Relaxed structures from a DFT study of the etch step (*Si)(*SiH)SiF2 + HF(g) + H2O(g) → (*Si)SiF3 + *SiH2 + H2O(g) (HF breaking the Si-Si chain bond, with H2O as the proton's relay; once the site has reacted with 1 HF) on Si(110), with one H on each top Si atom

They can include metastable forms, forms that only their symmetry keeps from distorting, and reference structures, such as a clean host or a free molecule. Many lattices were held, and may come from another functional. Learned potentials proposed many of the starting structures, and made any amorphous part.

A slab (3 F, 27 H, 1 O and 60 Si atoms), relaxed in r2SCAN+rVV10 with the first 24 atoms held:
91
Lattice="11.531 0 0 0 10.8715 0 0 0 25" pbc="T T F"
H 0 0.874 6
H 3.844 0.874 6
H 7.687 0.874 6
H 1.922 3.203 6
H 5.766 3.203 6
H 9.609 3.203 6
H 0 6.309 6
H 3.844 6.309 6
H 7.687 6.309 6
H 1.922 8.639 6
H 5.766 8.639 6
H 9.609 8.639 6
Si 0 0 7.214
Si 3.844 0 7.214
Si 7.687 0 7.214
Si 1.922 4.077 7.214
Si 5.766 4.077 7.214
Si 9.609 4.077 7.214
Si 0 5.436 7.214
Si 3.844 5.436 7.214
Si 7.687 5.436 7.214
Si 1.922 9.513 7.214
Si 5.766 9.513 7.214
Si 9.609 9.513 7.214
Si 3.852 1.365 9.123
Si 7.685 1.362 9.133
Si 11.515 1.374 9.114
Si 1.923 2.708 9.12
Si 9.6 2.725 9.126
Si 0.003 6.79 9.123
Si 3.851 6.793 9.121
Si 7.685 6.786 9.133
Si 9.611 8.144 9.12
Si 1.923 8.153 9.124
Si 5.771 8.154 9.126
Si 5.764 2.729 9.154
Si 3.856 0.012 11.042
Si 11.505 0.031 11.031
Si 1.927 4.059 11.037
Si 0.006 5.41 11.026
Si 3.838 5.428 11.035
Si 7.685 5.415 11.049
Si 5.782 9.527 11.034
Si 9.612 9.497 11.034
Si 1.899 9.579 10.992
Si 7.71 0 11.052
Si 5.769 4.062 11.116
Si 9.607 4.06 11.059
Si 3.754 6.938 12.826
Si 0.008 6.787 12.914
Si 9.598 8.093 12.92
Si 1.846 8.249 12.891
Si 5.756 8.151 12.931
Si 3.86 1.34 12.986
Si 7.736 1.295 13.017
Si 0.003 1.365 12.973
Si 1.942 2.707 12.963
Si 5.812 2.654 13.041
Si 9.618 2.733 13.007
Si 7.654 6.75 12.969
H 5.012 4.968 14.355
Si 3.709 5.627 14.712
Si 1.951 4.11 14.843
Si 0.052 5.469 14.847
Si 9.66 9.409 14.835
Si 9.684 4.126 14.917
Si 7.757 5.468 14.946
Si 1.915 9.526 14.857
Si 5.769 9.468 14.862
Si 7.744 10.722 14.896
Si 3.86 10.831 14.883
Si 11.516 10.844 14.866
Si 6.213 3.702 15.136
F 7.133 2.625 15.913
H 0.084 6.354 16.049
H 3.957 6.359 15.985
H 9.716 8.534 16.043
H 1.904 8.591 16.023
H 3.871 0.836 16.093
H 11.465 0.828 16.088
H 2.033 3.313 16.1
H 9.755 3.256 16.12
H 7.723 6.43 16.081
H 5.734 8.566 16.056
H 7.824 0.541 16.204
F 5.032 3.699 16.272
H 5.412 4.62 17.894
F 8.382 4.723 18.002
H 7.474 4.906 18.244
H 5.651 6.083 18.293
O 5.916 5.181 18.503

A slab (3 F, 27 H, 1 O and 60 Si atoms), relaxed in r2SCAN+rVV10 with the first 24 atoms held:
91
Lattice="11.531 0 0 0 10.8715 0 0 0 25" pbc="T T F"
H 0 0.874 6
H 3.844 0.874 6
H 7.687 0.874 6
H 1.922 3.203 6
H 5.766 3.203 6
H 9.609 3.203 6
H 0 6.309 6
H 3.844 6.309 6
H 7.687 6.309 6
H 1.922 8.639 6
H 5.766 8.639 6
H 9.609 8.639 6
Si 0 0 7.214
Si 3.844 0 7.214
Si 7.687 0 7.214
Si 1.922 4.077 7.214
Si 5.766 4.077 7.214
Si 9.609 4.077 7.214
Si 0 5.436 7.214
Si 3.844 5.436 7.214
Si 7.687 5.436 7.214
Si 1.922 9.513 7.214
Si 5.766 9.513 7.214
Si 9.609 9.513 7.214
Si 0 1.383 9.105
Si 3.855 1.363 9.133
Si 7.676 1.364 9.132
Si 1.932 2.713 9.119
Si 9.599 2.713 9.118
Si 0.001 6.79 9.12
Si 3.852 6.785 9.127
Si 7.68 6.785 9.127
Si 1.926 8.147 9.117
Si 9.606 8.147 9.118
Si 5.766 8.155 9.127
Si 5.766 2.737 9.173
Si 0.001 0.043 11.014
Si 1.928 4.047 11.048
Si 9.604 4.047 11.047
Si 0 5.392 11.009
Si 3.843 5.41 11.037
Si 7.689 5.409 11.038
Si 5.766 9.529 11.035
Si 1.911 9.561 10.99
Si 9.623 9.56 10.989
Si 3.847 0.02 11.062
Si 7.686 0.018 11.06
Si 5.766 4.051 11.167
Si 0 6.786 12.873
Si 3.795 6.875 12.854
Si 7.738 6.875 12.855
Si 1.871 8.186 12.861
Si 5.766 8.154 12.93
Si 9.661 8.187 12.862
Si 3.842 1.31 13.043
Si 7.69 1.309 13.039
Si 0 1.35 12.97
Si 1.931 2.697 12.983
Si 9.6 2.698 12.982
Si 5.766 2.671 13.137
H 4.812 4.797 14.598
H 6.71 4.806 14.605
Si -0.001 5.483 14.809
Si 3.586 5.641 14.801
Si 7.942 5.641 14.804
Si 1.882 9.433 14.823
Si 9.65 9.435 14.825
Si 1.858 4.105 14.86
Si 9.672 4.105 14.86
Si 5.767 9.424 14.885
Si 3.816 10.719 14.903
Si 7.716 10.723 14.901
Si 0.001 10.822 14.858
Si 5.764 3.488 15.453
F 4.486 2.673 15.978
F 7.049 2.683 15.979
H 0.003 6.36 16.018
H 3.748 6.44 16.041
H 7.776 6.44 16.043
H 1.825 8.504 15.991
H 9.698 8.505 15.993
H 0.004 0.806 16.083
H 1.862 3.328 16.129
H 9.675 3.321 16.125
H 5.767 8.5 16.056
H 3.726 0.559 16.201
H 7.805 0.573 16.193
F 5.759 4.599 16.65
H 5.663 6.195 17.762
O 5.599 7.076 18.151
H 5.475 6.918 19.09

A slab (3 F, 27 H, 1 O and 60 Si atoms), relaxed in r2SCAN+rVV10 with the first 24 atoms held:
91
Lattice="11.531 0 0 0 10.8715 0 0 0 25" pbc="T T F"
H 0 0.874 6
H 3.844 0.874 6
H 7.687 0.874 6
H 1.922 3.203 6
H 5.766 3.203 6
H 9.609 3.203 6
H 0 6.309 6
H 3.844 6.309 6
H 7.687 6.309 6
H 1.922 8.639 6
H 5.766 8.639 6
H 9.609 8.639 6
Si 0 0 7.214
Si 3.844 0 7.214
Si 7.687 0 7.214
Si 1.922 4.077 7.214
Si 5.766 4.077 7.214
Si 9.609 4.077 7.214
Si 0 5.436 7.214
Si 3.844 5.436 7.214
Si 7.687 5.436 7.214
Si 1.922 9.513 7.214
Si 5.766 9.513 7.214
Si 9.609 9.513 7.214
Si 3.852 1.364 9.124
Si 7.685 1.362 9.133
Si 11.516 1.374 9.114
Si 1.923 2.708 9.12
Si 9.599 2.724 9.121
Si 0.004 6.791 9.122
Si 3.852 6.792 9.122
Si 7.685 6.786 9.136
Si 9.61 8.143 9.12
Si 1.924 8.153 9.123
Si 5.771 8.154 9.126
Si 5.764 2.729 9.156
Si 3.857 0.011 11.043
Si 11.508 0.029 11.03
Si 1.927 4.061 11.037
Si 9.608 4.063 11.049
Si 0.007 5.412 11.025
Si 3.837 5.43 11.037
Si 5.782 9.524 11.036
Si 9.613 9.496 11.035
Si 1.901 9.575 10.993
Si 5.768 4.062 11.12
Si 7.685 5.416 11.056
Si 7.709 10.868 11.05
Si 3.754 6.934 12.834
Si 0.01 6.783 12.918
Si 9.602 8.092 12.922
Si 1.847 8.248 12.895
Si 5.754 8.153 12.937
Si 3.858 1.34 12.987
Si 7.738 1.299 13.011
Si 0.005 1.364 12.97
Si 1.943 2.711 12.965
Si 5.81 2.652 13.046
Si 9.621 2.732 12.988
Si 7.655 6.755 12.979
H 5.006 4.966 14.336
Si 3.71 5.63 14.728
Si 9.661 9.409 14.837
Si 1.952 4.11 14.851
Si 9.686 4.126 14.89
Si 0.053 5.47 14.857
Si 1.917 9.524 14.862
Si 5.766 9.472 14.869
Si 7.745 10.721 14.885
Si 3.858 10.835 14.886
Si 11.517 10.843 14.864
Si 7.752 5.458 14.951
Si 6.171 3.725 15.138
F 7.111 2.649 15.952
H 3.97 6.365 15.993
H 9.704 8.534 16.048
H 1.906 8.592 16.03
H 3.865 0.841 16.095
H 11.461 0.828 16.088
H 9.763 3.205 16.055
H 2.03 3.303 16.101
H 0.074 6.362 16.051
H 7.738 6.368 16.13
H 5.74 8.574 16.063
H 7.833 0.545 16.195
F 5.006 3.711 16.262
H 7.868 2.788 17.65
F 9.629 5.181 17.917
H 9.149 4.388 18.164
O 8.326 3.057 18.462
H 8.903 2.319 18.686

A slab (3 F, 27 H, 1 O and 60 Si atoms), relaxed in r2SCAN+rVV10 with the first 24 atoms held:
91
Lattice="11.531 0 0 0 10.8715 0 0 0 25" pbc="T T F"
H 0 0.874 6
H 3.844 0.874 6
H 7.687 0.874 6
H 1.922 3.203 6
H 5.766 3.203 6
H 9.609 3.203 6
H 0 6.309 6
H 3.844 6.309 6
H 7.687 6.309 6
H 1.922 8.639 6
H 5.766 8.639 6
H 9.609 8.639 6
Si 0 0 7.214
Si 3.844 0 7.214
Si 7.687 0 7.214
Si 1.922 4.077 7.214
Si 5.766 4.077 7.214
Si 9.609 4.077 7.214
Si 0 5.436 7.214
Si 3.844 5.436 7.214
Si 7.687 5.436 7.214
Si 1.922 9.513 7.214
Si 5.766 9.513 7.214
Si 9.609 9.513 7.214
Si 3.851 1.365 9.124
Si 7.685 1.362 9.132
Si 11.515 1.375 9.114
Si 1.922 2.71 9.12
Si 9.599 2.725 9.125
Si 0.004 6.79 9.122
Si 3.851 6.791 9.122
Si 7.685 6.786 9.135
Si 9.611 8.142 9.119
Si 1.924 8.152 9.123
Si 5.771 8.154 9.126
Si 5.764 2.73 9.153
Si 3.856 0.014 11.042
Si 11.509 0.029 11.029
Si 1.928 4.061 11.038
Si 0.006 5.412 11.026
Si 3.838 5.431 11.038
Si 5.779 9.525 11.034
Si 9.613 9.498 11.031
Si 1.902 9.575 10.992
Si 7.708 10.866 11.045
Si 5.768 4.063 11.116
Si 9.607 4.061 11.059
Si 7.685 5.418 11.056
Si 3.757 6.932 12.837
Si 0.008 6.796 12.91
Si 9.6 8.104 12.923
Si 1.852 8.249 12.894
Si 5.75 8.162 12.938
Si 3.859 1.337 12.991
Si 7.735 1.286 13.009
Si 0.01 1.359 12.972
Si 5.815 2.645 13.032
Si 1.944 2.71 12.966
Si 9.619 2.715 12.995
Si 7.651 6.77 12.97
H 4.987 4.939 14.335
Si 3.71 5.634 14.736
Si 1.948 4.116 14.845
Si 0.046 5.469 14.834
Si 9.656 9.42 14.841
Si 9.672 4.131 14.878
Si 7.742 5.47 14.934
Si 1.918 9.522 14.864
Si 5.765 9.461 14.883
Si 7.733 10.724 14.894
Si 3.86 10.829 14.89
Si 11.52 10.842 14.869
Si 6.183 3.714 15.117
F 7.129 2.686 15.959
H 0.056 6.348 16.041
H 3.984 6.352 16.006
H 9.704 8.538 16.046
H 1.907 8.584 16.027
H 3.859 0.837 16.098
H 11.471 0.834 16.087
H 2.011 3.314 16.1
H 9.742 3.29 16.109
H 7.765 6.361 16.127
H 5.737 8.552 16.066
H 7.818 0.574 16.186
F 4.978 3.641 16.222
F 5.89 6.593 17.931
H 5.824 3.67 17.999
H 6.112 5.713 18.232
H 7.268 3.835 18.478
O 6.377 4.174 18.612

A slab (3 F, 27 H, 1 O and 60 Si atoms), relaxed in r2SCAN+rVV10 with the first 24 atoms held:
91
Lattice="11.531 0 0 0 10.8715 0 0 0 25" pbc="T T F"
H 0 0.874 6
H 3.844 0.874 6
H 7.687 0.874 6
H 1.922 3.203 6
H 5.766 3.203 6
H 9.609 3.203 6
H 0 6.309 6
H 3.844 6.309 6
H 7.687 6.309 6
H 1.922 8.639 6
H 5.766 8.639 6
H 9.609 8.639 6
Si 0 0 7.214
Si 3.844 0 7.214
Si 7.687 0 7.214
Si 1.922 4.077 7.214
Si 5.766 4.077 7.214
Si 9.609 4.077 7.214
Si 0 5.436 7.214
Si 3.844 5.436 7.214
Si 7.687 5.436 7.214
Si 1.922 9.513 7.214
Si 5.766 9.513 7.214
Si 9.609 9.513 7.214
Si 3.852 1.364 9.124
Si 7.685 1.362 9.134
Si 11.515 1.374 9.114
Si 1.922 2.708 9.12
Si 9.599 2.725 9.125
Si 0.003 6.791 9.122
Si 3.851 6.793 9.121
Si 7.685 6.786 9.134
Si 9.61 8.144 9.12
Si 1.923 8.154 9.123
Si 5.771 8.154 9.126
Si 5.764 2.729 9.153
Si 3.857 0.012 11.042
Si 11.505 0.031 11.031
Si 1.926 4.06 11.036
Si 0.005 5.411 11.025
Si 3.837 5.429 11.035
Si 5.783 9.525 11.035
Si 9.611 9.497 11.034
Si 1.9 9.579 10.992
Si 7.709 -0.001 11.052
Si 5.768 4.063 11.115
Si 9.607 4.061 11.057
Si 7.685 5.416 11.051
Si 3.755 6.938 12.827
Si 0.009 6.788 12.914
Si 9.598 8.092 12.921
Si 5.757 8.152 12.933
Si 1.847 8.25 12.892
Si 3.859 1.341 12.986
Si 7.734 1.297 13.017
Si 0.001 1.365 12.973
Si 1.941 2.707 12.962
Si 5.809 2.657 13.04
Si 9.616 2.732 13.003
Si 7.654 6.749 12.975
H 5.015 4.982 14.382
Si 3.704 5.635 14.719
Si 1.951 4.11 14.843
Si 0.051 5.467 14.845
Si 9.658 9.411 14.835
Si 9.684 4.122 14.913
Si 1.914 9.528 14.858
Si 5.767 9.47 14.864
Si 7.742 10.723 14.896
Si 3.858 10.833 14.884
Si 11.514 10.845 14.867
Si 7.759 5.465 14.954
Si 6.211 3.703 15.137
F 7.129 2.619 15.908
H 0.08 6.352 16.047
H 3.933 6.374 15.992
H 9.706 8.534 16.044
H 1.899 8.594 16.025
H 3.869 0.84 16.094
H 11.461 0.831 16.088
H 9.763 3.245 16.11
H 2.032 3.307 16.098
H 7.733 6.42 16.096
H 5.731 8.568 16.056
H 7.829 0.54 16.205
F 5.031 3.69 16.277
H 5.4 4.359 17.988
F 8.348 4.616 17.983
H 7.45 4.675 18.311
O 5.91 4.761 18.706
H 5.584 5.662 18.79

A slab (3 F, 27 H, 1 O and 60 Si atoms), relaxed in r2SCAN+rVV10 with the first 24 atoms held:
91
Lattice="11.531 0 0 0 10.8715 0 0 0 25" pbc="T T F"
H 0 0.874 6
H 3.844 0.874 6
H 7.687 0.874 6
H 1.922 3.203 6
H 5.766 3.203 6
H 9.609 3.203 6
H 0 6.309 6
H 3.844 6.309 6
H 7.687 6.309 6
H 1.922 8.639 6
H 5.766 8.639 6
H 9.609 8.639 6
Si 0 0 7.214
Si 3.844 0 7.214
Si 7.687 0 7.214
Si 1.922 4.077 7.214
Si 5.766 4.077 7.214
Si 9.609 4.077 7.214
Si 0 5.436 7.214
Si 3.844 5.436 7.214
Si 7.687 5.436 7.214
Si 1.922 9.513 7.214
Si 5.766 9.513 7.214
Si 9.609 9.513 7.214
Si 3.852 1.365 9.124
Si 7.685 1.362 9.133
Si 11.515 1.373 9.114
Si 1.922 2.708 9.12
Si 9.599 2.725 9.125
Si 0.003 6.791 9.122
Si 3.851 6.793 9.121
Si 7.685 6.786 9.134
Si 9.61 8.144 9.12
Si 1.923 8.154 9.123
Si 5.771 8.154 9.126
Si 5.765 2.729 9.154
Si 3.856 0.012 11.042
Si 11.505 0.03 11.031
Si 1.926 4.06 11.035
Si 0.005 5.412 11.025
Si 3.837 5.428 11.034
Si 5.782 9.526 11.035
Si 9.611 9.497 11.033
Si 1.9 9.578 10.993
Si 7.709 0 11.052
Si 5.768 4.062 11.117
Si 9.607 4.06 11.058
Si 7.686 5.416 11.052
Si 3.755 6.937 12.826
Si 0.009 6.789 12.914
Si 9.599 8.095 12.921
Si 1.848 8.249 12.893
Si 5.756 8.153 12.933
Si 3.858 1.34 12.986
Si 7.736 1.296 13.016
Si 0.002 1.363 12.974
Si 1.94 2.707 12.961
Si 5.81 2.653 13.041
Si 9.618 2.732 13.004
Si 7.655 6.753 12.973
H 5.008 4.964 14.359
Si 3.706 5.629 14.715
Si 1.948 4.11 14.841
Si 0.05 5.469 14.845
Si 9.658 9.412 14.836
Si 9.683 4.123 14.914
Si 7.758 5.466 14.949
Si 1.916 9.524 14.861
Si 5.768 9.472 14.864
Si 7.743 10.725 14.896
Si 3.858 10.833 14.884
Si 11.517 10.843 14.868
Si 6.208 3.707 15.134
F 7.127 2.635 15.924
H 0.081 6.355 16.046
H 3.951 6.363 15.987
H 9.706 8.533 16.043
H 1.911 8.591 16.028
H 3.868 0.839 16.094
H 11.466 0.829 16.09
H 9.761 3.247 16.111
H 2.03 3.309 16.095
H 7.722 6.408 16.101
H 5.733 8.57 16.056
H 7.826 0.549 16.201
F 5.032 3.708 16.278
H 5.562 4.259 18.001
F 8.531 4.719 18.04
H 7.619 4.705 18.332
O 6.067 4.689 18.707
H 5.691 5.571 18.793
